Relaxed structures: Im-3m Na(110) on I4/mmm WSi2(101)

12 cells of Na(110) on 11 of WSi2(101), with [001] along [10-1]; the film is strained by +0.7% and −0.7% in the plane and +0.0% along its normal. The learned potential PET-MAD placed the film on the substrate, for up to three pairs of terminations. DFT then relaxed up to 6 Å on each side of the interface, with the rest of the substrate held and the rest of the film rigid, and the same atoms of each slab alone.

The interface (Na48Si88W44), relaxed in r2SCAN+rVV10:
180
Lattice="0 8.4275 0 -17.6198 4.2138 0 0 0 35.84" pbc="T T F"
Si -11.209 3.053 7.084
Si -8.005 3.053 7.084
Si -4.802 3.053 7.084
Si -1.598 3.053 7.084
Si -16.014 7.267 7.084
Si -12.811 7.267 7.084
Si -9.607 7.267 7.084
Si -6.404 7.267 7.084
Si -3.2 7.267 7.084
Si -17.616 11.481 7.084
Si -14.412 11.481 7.084
W -1.599 0.613 8.028
W -16.015 4.827 8.028
W -12.812 4.827 8.028
W -9.608 4.827 8.028
W -6.405 4.827 8.028
W -3.201 4.827 8.028
W -17.617 9.04 8.028
W -14.414 9.04 8.028
W -11.21 9.04 8.028
W -8.007 9.04 8.028
W -4.803 9.04 8.028
Si -9.608 2.4 8.925
Si -6.405 2.4 8.925
Si -3.201 2.4 8.925
Si -17.617 6.614 8.925
Si -14.414 6.614 8.925
Si -11.21 6.614 8.925
Si -8.006 6.614 8.925
Si -4.803 6.614 8.925
Si -1.599 6.614 8.925
Si -16.015 10.827 8.925
Si -12.812 10.827 8.925
Si -14.414 4.21 9.916
Si -11.211 4.21 9.916
Si -8.007 4.21 9.916
Si -4.804 4.21 9.916
Si -1.6 4.21 9.916
Si -16.016 8.424 9.916
Si -12.813 8.424 9.916
Si -9.609 8.424 9.916
Si -6.405 8.424 9.916
Si -3.202 8.424 9.916
Si -17.618 12.637 9.916
W -4.805 1.793 10.947
W -1.602 1.793 10.947
W -16.018 6.007 10.947
W -12.814 6.007 10.947
W -9.611 6.007 10.947
W -6.407 6.007 10.947
W -3.203 6.007 10.947
W 0 6.007 10.947
W -14.416 10.22 10.947
W -11.213 10.22 10.947
W -8.009 10.22 10.947
Si -12.814 3.591 11.907
Si -9.61 3.591 11.907
Si -6.406 3.591 11.907
Si -3.203 3.591 11.907
Si 0.001 3.591 11.907
Si -14.415 7.804 11.907
Si -11.212 7.805 11.907
Si -8.008 7.804 11.907
Si -4.805 7.804 11.907
Si -1.601 7.804 11.907
Si -16.017 12.018 11.907
Si -3.203 1.193 12.909
Si -0.001 1.193 12.908
Si -14.416 5.406 12.906
Si -11.212 5.405 12.906
Si -8.008 5.406 12.906
Si -4.804 5.406 12.907
Si -1.601 5.406 12.907
Si -16.017 9.62 12.906
Si -12.814 9.62 12.906
Si -9.61 9.62 12.906
Si -6.404 9.62 12.908
W -11.213 2.994 13.875
W -8.008 2.995 13.875
W -4.804 2.996 13.88
W -1.602 2.996 13.88
W -16.018 7.209 13.876
W -12.814 7.208 13.875
W -9.611 7.208 13.875
W -6.407 7.209 13.874
W -3.203 7.21 13.877
W 0.001 7.21 13.875
W -14.415 11.422 13.876
Si -1.603 0.582 14.903
Si -16.019 4.795 14.899
Si -12.813 4.792 14.898
Si -9.614 4.793 14.896
Si -6.406 4.792 14.898
Si -3.204 4.795 14.899
Si -0.001 4.792 14.899
Si -14.414 9.007 14.897
Si -11.214 9.006 14.898
Si -8.008 9.009 14.898
Si -4.805 9.009 14.903
Si -9.614 2.387 15.89
Si -6.403 2.388 15.901
Si -3.202 2.392 15.908
Si -0.004 2.388 15.902
Si -14.41 6.601 15.892
Si -11.215 6.602 15.896
Si -8.011 6.603 15.886
Si -4.82 6.608 15.889
Si -1.585 6.608 15.889
Si -16.015 10.818 15.887
Si -12.811 10.815 15.897
W -14.414 4.172 16.793
W -11.212 4.174 16.796
W -8.012 4.169 16.789
W -4.803 4.178 16.799
W -1.603 4.179 16.801
W -16.014 8.383 16.79
W -12.813 8.388 16.797
W -9.611 8.385 16.791
W -6.41 8.388 16.796
W -3.203 8.391 16.803
W -17.616 12.602 16.797
Si -16.01 5.947 17.724
Si -12.817 5.937 17.739
Si -9.608 5.947 17.723
Si -6.437 5.924 17.727
Si -3.203 5.969 17.66
Si -17.59 10.141 17.729
Si -14.423 10.159 17.727
Si -11.204 10.153 17.735
Si -8.018 10.157 17.726
Si -4.802 1.727 17.753
Si -1.606 1.727 17.758
Na -12.813 3.478 19.631
Na -6.39 3.451 19.634
Na -0.015 3.458 19.642
Na -9.605 3.604 19.619
Na -4.915 7.479 19.604
Na -1.503 7.479 19.621
Na -11.214 7.727 19.632
Na -14.412 7.793 19.626
Na -8.029 7.796 19.634
Na -16.007 12.046 19.631
Na -3.212 4.364 19.898
Na -3.234 1.468 20.336
Na -6.494 5.34 22.737
Na -6.395 9.481 22.745
Na -0.574 1.05 22.825
Na -12.314 5.32 22.758
Na -0.549 5.29 22.801
Na -12.345 9.468 22.784
Na -9.374 3.044 23.037
Na -15.3 7.274 23.015
Na -9.402 7.323 23.007
Na -3.486 7.271 22.981
Na -15.213 11.509 23.022
Na -3.563 3.221 23.217
Na -3.531 1.022 25.946
Na -12.34 3.129 25.946
Na -6.467 3.129 25.946
Na -0.594 3.129 25.946
Na -15.277 5.236 25.946
Na -9.404 5.236 25.946
Na -3.531 5.236 25.946
Na -12.34 7.342 25.946
Na -6.467 7.343 25.946
Na -0.594 7.343 25.946
Na -15.277 9.449 25.946
Na -9.404 9.449 25.946
Na -0.594 1.026 28.901
Na -9.404 3.133 28.901
Na -3.53 3.133 28.901
Na -12.34 5.24 28.901
Na -6.467 5.24 28.901
Na -0.594 5.24 28.901
Na -15.277 7.346 28.901
Na -9.404 7.346 28.901
Na -3.53 7.346 28.901
Na -12.34 9.453 28.901
Na -6.467 9.453 28.901
Na -15.277 11.56 28.901

The strained slab of Im-3m Na(110) alone (Na48), relaxed in r2SCAN+rVV10:
48
Lattice="0 8.4275 0 -17.6198 4.2138 0 0 0 22.4" pbc="T T F"
Na -3.546 1.079 6.687
Na -12.323 3.059 6.703
Na -6.535 3.095 6.703
Na -0.541 3.079 6.681
Na -15.275 5.133 6.69
Na -3.54 5.104 6.71
Na -9.44 5.213 6.689
Na -12.39 7.301 6.716
Na -6.435 7.279 6.694
Na -0.667 7.307 6.694
Na -15.304 9.448 6.712
Na -9.421 9.363 6.701
Na -15.284 7.3 9.643
Na -3.54 7.303 9.622
Na -0.602 0.982 9.656
Na -9.409 3.092 9.66
Na -3.533 3.079 9.695
Na -12.35 5.183 9.659
Na -6.473 5.176 9.667
Na -0.608 5.19 9.651
Na -9.407 7.296 9.671
Na -12.346 9.406 9.67
Na -6.475 9.404 9.659
Na -15.29 11.513 9.681
Na -3.554 0.98 12.654
Na -12.364 3.087 12.654
Na -6.49 3.087 12.654
Na -0.617 3.087 12.654
Na -15.3 5.194 12.654
Na -9.427 5.194 12.654
Na -3.554 5.194 12.654
Na -12.364 7.301 12.654
Na -6.49 7.301 12.654
Na -0.617 7.301 12.654
Na -15.3 9.408 12.654
Na -9.427 9.408 12.654
Na -0.617 0.984 15.609
Na -9.427 3.091 15.609
Na -3.553 3.091 15.609
Na -12.363 5.198 15.609
Na -6.49 5.198 15.609
Na -0.617 5.198 15.609
Na -15.3 7.305 15.609
Na -9.427 7.305 15.609
Na -3.553 7.305 15.609
Na -12.363 9.412 15.609
Na -6.49 9.412 15.609
Na -15.3 11.518 15.609
